Relaxed point defects in Zr6Pd16Zn7 (Fm-3m)

Each is one defect in a periodic cell, named by the atoms that it adds and removes. Nearby atoms may have rearranged, and its site needn't be the most stable one. Unless it was free, the lattice is the bulk crystal's, which may come from another functional.

One interstitial C atom (CPd32Zn14Zr12), relaxed in r2SCAN with the lattice free:
59
Lattice="-6.1527 0 6.1527 6.1527 0 6.1527 0 12.2693 0" pbc="T T T"
Pd -1.411 4.692 1.431
Pd -1.411 7.6 1.431
Pd -1.96 2.017 1.98
Pd -1.96 10.275 1.98
Zr 0.055 0.011 2.336
Zn -3.022 0.011 3.042
Zn 0.055 3.067 3.036
Zn -3.022 6.146 3.042
Zn 0.055 9.225 3.036
Zr 0.055 6.146 3.596
Pd -4.083 2.017 4.103
Pd -4.083 10.275 4.103
Pd -1.913 4.175 4.151
Pd 2.022 4.175 4.151
Pd -1.913 8.117 4.151
Pd 2.022 8.117 4.151
Pd -1.402 1.464 4.661
Pd 1.512 1.464 4.661
Pd -4.633 4.692 4.652
Pd -4.633 7.6 4.652
Pd -1.402 10.828 4.661
Pd 1.512 10.828 4.661
C -6.098 0.011 6.118
Zr -3.728 0.011 6.118
Zn 0.055 0.011 6.118
Zr 3.837 0.011 6.118
Zr -6.098 2.39 6.118
Zn -3.028 3.067 6.118
Zn 3.137 3.067 6.118
Zr 0.055 3.601 6.118
Zn -6.098 6.146 6.118
Zr -2.467 6.146 6.118
Zr 2.576 6.146 6.118
Zr 0.055 8.691 6.118
Zn -3.028 9.225 6.118
Zn 3.137 9.225 6.118
Zr -6.098 9.902 6.118
Pd -1.402 1.464 7.575
Pd 1.512 1.464 7.575
Pd -4.633 4.692 7.584
Pd -4.633 7.6 7.584
Pd -1.402 10.828 7.575
Pd 1.512 10.828 7.575
Pd -4.083 2.017 8.133
Pd -1.913 4.175 8.085
Pd 2.022 4.175 8.085
Pd -1.913 8.117 8.085
Pd 2.022 8.117 8.085
Pd -4.083 10.275 8.133
Zr 0.055 6.146 8.64
Zn -3.022 0.011 9.194
Zn 0.055 3.067 9.2
Zn -3.022 6.146 9.194
Zn 0.055 9.225 9.2
Zr 0.055 0.011 9.9
Pd -1.96 2.017 10.256
Pd -1.96 10.275 10.256
Pd -1.411 4.692 10.805
Pd -1.411 7.6 10.805
